Computed properties of Ta3MoC4 (R-3m)

This crystal was derived from Ti3MoC4 (R-3m; itself a constructed crystal) by replacing Ti by Ta.

r2SCAN: meta-GGA DFT, gave the structure
HSE06: hybrid DFT, relaxed for itself
PBEsol: plane-wave DFT, relaxed for itself

Computing times, on virtual CPUs of a shared AMD EPYC server
Method | k-points | One run
r2SCAN | 14×14×14 | 2.1 min on 1 CPU
PBEsol | 14×14×14 | 72 s on 1 CPU
r2SCAN+SOC | 14×14×14 | 3 min on 2 CPUs
HSE03 | 11×11×11 | 53 s on 12 CPUs
HSE06 | 11×11×11 | 52 s on 12 CPUs
One run is the wall time to compute the 8-atom cell from scratch, at fixed geometry with those k-points, plus any analysis of its bands, orbitals and charges, which differs between methods.

A machine-learned potential finds that this structure, once disturbed, distorts and gains at least 9 meV per atom. The formation energy's elemental references include diamond-cubic C. HSE06 tends to make a metal's bands too wide and its moments too large, so a GGA is often nearer to measurement. The density of states is a broadened average over interpolated bands, and can be 20% or more from the value at the Fermi level itself.

The crystal is trigonal (R-3m). Its primitive cell in extended XYZ format, in Å:
8
Lattice="1.5715 2.722 0 -1.5715 2.722 0 0 -1.8146 10.2146" pbc="T T T"
C 0 0 3.845
C 0 3.629 6.37
C 0 1.815 1.301
C 0 1.815 8.913
Ta 0 0 0
Ta 0 0 7.631
Ta 0 3.629 2.584
Mo 0 1.815 5.107

Formation energy (eV/atom): r2SCAN gives −0.527, HSE06 gives −0.510, PBEsol gives −0.490
Volume per atom (Å³): r2SCAN gives 10.92, HSE06 gives 10.79, PBEsol gives 10.74
Bulk modulus (GPa): r2SCAN gives 339, PBEsol gives 347
Density of states at E_F (states/eV per atom): r2SCAN gives 0.35, HSE06 gives 0.28, PBEsol gives 0.36
Shear modulus (GPa): r2SCAN gives 216, PBEsol gives 218

It has no band gap in r2SCAN, and the states at the Fermi level are mainly Ta d, Mo d and C p. It has none in HSE03 or HSE06 either. The machine-learned potential PET-MAD-S 1.6 disagrees on the shear modulus, giving 140 GPa.

At 0 K, PBEsol finds no imaginary vibration at the zone centre, though the machine-learned potential PET-MAD-S 1.6 finds it unstable, with imaginary vibration in a supercell of 32 atoms (down to 220i cm⁻¹).